Relaxed structures: MgS/CdS on CdS(110)

Each layer is strained to the substrate's lattice, and an alloy is one quasirandom cell.

Bulk MgS, strained in its (110) plane (MgS), relaxed in r2SCAN+rVV10:
{"group": "Imm2", "cell": {"a": 3.872, "b": 4.146, "c": 5.863}, "sites": [["Mg", "2a", 0, 0, 0.2558], ["S", "2b", 0, 0.5, 0.4942]]}

A superlattice of the two layers (8 Cd, 8 Mg and 16 S atoms), relaxed in r2SCAN:
32
Lattice="4.1458 0 0 0 5.863 0 0 0 32.073" pbc="T T T"
S 2.073 4.48 1.018
Mg 0 5.846 0.985
S 0 1.522 2.908
Mg 2.073 2.916 2.914
S 2.073 4.447 4.848
Mg 0 5.848 4.84
S 0 1.514 6.776
Mg 2.073 2.915 6.78
S 2.073 4.446 8.714
Mg 0 5.846 8.71
S 0 1.516 10.642
Mg 2.073 2.917 10.65
S 2.073 4.453 12.582
Mg 0 5.847 12.576
S 0 1.549 14.472
Mg 2.073 2.914 14.505
S 2.073 4.357 16.479
Cd 0 5.848 16.498
S 0 1.441 18.585
Cd 2.073 2.915 18.578
S 2.073 4.375 20.659
Cd 0 5.845 20.666
S 0 1.446 22.743
Cd 2.073 2.915 22.741
S 2.073 4.378 24.82
Cd 0 5.847 24.822
S 0 1.444 26.904
Cd 2.073 2.913 26.897
S 2.073 4.372 28.978
Cd 0 5.847 28.984
S 0 1.425 31.084
Cd 2.073 2.916 31.065
